Relaxed structures: P4/nmm ThOTe(001) on F-43m GaAs(100)

2 cells of ThOTe(001) on 2 of GaAs(100), with [1-10] along [001]; the film is strained by −3.3% and −3.3% in the plane and +7.1% along its normal. The learned potential PET-MAD placed the film on the substrate, for up to three pairs of terminations. DFT then relaxed up to 6 Å on each side of the interface, with the rest of the substrate held and the rest of the film rigid, and the same atoms of each slab alone.

The interface (16 As, 16 Ga, 12 O, 12 Te and 12 Th atoms), relaxed in r2SCAN+rVV10:
68
Lattice="3.9949 3.9949 0 -3.9949 3.9949 0 0 0 60.48" pbc="T T F"
Ga -3.994 3.994 7.818
As -0.006 2.286 7.913
As -0.003 5.702 7.913
Ga 1.994 1.995 9.421
Ga 1.993 5.991 9.42
As -2 3.992 10.868
As 1.999 3.991 10.867
Ga 0 0 12.276
Ga 0 3.995 12.276
As 0 1.998 13.688
As 0 5.992 13.688
Ga -1.998 1.998 15.101
Ga 1.998 1.998 15.101
As -1.998 3.995 16.513
As 1.997 3.995 16.513
Ga 0 0 17.926
Ga 0 3.995 17.926
As 0 1.998 19.338
As 0 5.992 19.338
Ga -1.998 1.998 20.75
Ga 1.998 1.998 20.75
As -1.998 3.995 22.163
As 1.997 3.995 22.163
Ga 0 0.001 23.582
Ga 0 3.996 23.565
As -0.001 2.01 24.973
As -0.001 5.982 24.974
Ga -1.999 1.999 26.4
Ga 1.996 2.001 26.4
As -2.289 3.997 27.858
As 2.28 3.998 27.861
Ga -0.006 3.998 28.322
Te 0.004 1.991 30.465
Te 0.004 6.005 30.465
Th -1.987 3.998 32.069
Th 1.992 3.999 32.069
O 0.003 0.004 33.376
O -1.995 2.001 33.391
O 2 2.001 33.391
O 0.003 3.999 33.399
Th 0.002 2 34.732
Th 0.002 5.997 34.732
Te -1.995 3.999 36.314
Te 2 3.999 36.314
Te 0 2.003 38.697
Te 0 5.998 38.697
Th -1.998 4 40.281
Th 1.998 4 40.281
O 0 0.003 41.611
O -1.994 2.004 41.609
O 2 2.004 41.609
O 0 3.998 41.611
Th 0.002 2.002 42.94
Th 0.002 5.997 42.94
Te -1.995 3.999 44.522
Te 2 3.999 44.522
Te 0 2.003 46.905
Te 0 5.998 46.905
Th -2.001 4 48.494
Th 1.994 4 48.494
O 0.002 0.005 49.814
O -1.996 2.004 49.813
O 1.999 2.004 49.813
O 0.002 4 49.814
Th -0.003 2.003 51.133
Th -0.003 5.998 51.133
Te -1.997 4 52.741
Te 1.998 4 52.741

The strained slab of P4/nmm ThOTe(001) alone (12 O, 12 Te and 12 Th atoms), relaxed in r2SCAN+rVV10:
36
Lattice="3.9949 3.9949 0 -3.9949 3.9949 0 0 0 35.84" pbc="T T F"
Te 0.004 2.003 6.723
Te 0.004 5.998 6.723
Th -1.994 4 8.374
Th 2.001 4 8.375
O 0.006 0.005 9.703
O -1.992 2.002 9.703
O 2.003 2.002 9.703
O 0.006 4.001 9.703
Th 0.005 2.003 11.036
Th 0.004 5.998 11.036
Te -1.992 4 12.625
Te 2.003 4 12.625
Te 0.003 2.004 15.007
Te 0.002 5.999 15.007
Th -1.995 4.002 16.592
Th 2 4.002 16.592
O 0.003 0.005 17.922
O -1.992 2.005 17.919
O 2.003 2.005 17.919
O 0.003 4 17.922
Th 0.004 2.003 19.251
Th 0.004 5.998 19.251
Te -1.992 4 20.833
Te 2.003 4 20.833
Te 0.003 2.004 23.216
Te 0.002 5.999 23.216
Th -1.998 4.002 24.805
Th 1.997 4.002 24.805
O 0.005 0.007 26.125
O -1.993 2.006 26.124
O 2.002 2.006 26.124
O 0.005 4.001 26.125
Th 0 2.005 27.443
Th 0 6 27.443
Te -1.994 4.002 29.051
Te 2 4.002 29.051

The interface (16 As, 16 Ga, 12 O, 12 Te and 12 Th atoms), relaxed in r2SCAN+rVV10:
68
Lattice="3.9949 3.9949 0 -3.9949 3.9949 0 0 0 61.44" pbc="T T F"
As 0.002 5.972 6.707
Ga -1.498 5.989 8.492
Ga 1.494 5.989 8.499
As -1.999 3.994 9.818
As 1.998 3.991 9.82
Ga 0 0.022 11.252
Ga -0.001 3.974 11.251
As 0 1.998 12.666
As 0 5.992 12.666
Ga -1.998 1.998 14.079
Ga 1.998 1.998 14.079
As -1.998 3.995 15.491
As 1.997 3.995 15.491
Ga 0 0 16.904
Ga 0 3.995 16.904
As 0 1.998 18.316
As 0 5.992 18.316
Ga -1.998 1.998 19.729
Ga 1.998 1.998 19.729
As -1.998 3.995 21.141
As 1.997 3.995 21.141
Ga 0 0 22.553
Ga 0 3.995 22.553
As -0.045 1.998 23.981
As 0.018 5.993 23.954
Ga -1.993 5.993 25.317
Ga 1.957 5.993 25.453
As 2.041 3.924 26.817
As -1.954 4.066 26.817
Ga 0.047 0.467 28.163
Ga 0.047 3.528 28.162
As -0.719 1.998 29.762
Te -2.105 4.007 32.389
Te 1.89 3.994 32.389
Th -0.106 2.003 34.025
Th -0.103 5.999 34.034
O 1.894 2.004 35.358
O -0.103 4.001 35.36
O 3.892 4.001 35.36
O 1.894 5.999 35.358
Th -2.101 4.002 36.69
Th 1.894 4.001 36.69
Te -0.102 2.004 38.289
Te -0.102 5.999 38.289
Te -2.102 4.003 40.672
Te 1.893 4.003 40.672
Th -0.104 2.005 42.257
Th -0.104 6 42.257
O 1.893 2.003 43.586
O -0.101 4.003 43.584
O 3.894 4.003 43.584
O 1.893 5.998 43.586
Th -2.1 4.002 44.916
Th 1.895 4.002 44.916
Te -0.102 2.004 46.498
Te -0.102 5.999 46.498
Te -2.102 4.003 48.88
Te 1.893 4.003 48.88
Th -0.107 2.005 50.469
Th -0.107 6 50.469
O 1.895 2.005 51.789
O -0.102 4.004 51.789
O 3.893 4.004 51.789
O 1.895 6 51.789
Th -2.105 4.003 53.108
Th 1.89 4.003 53.108
Te -0.104 2.006 54.716
Te -0.104 6 54.716
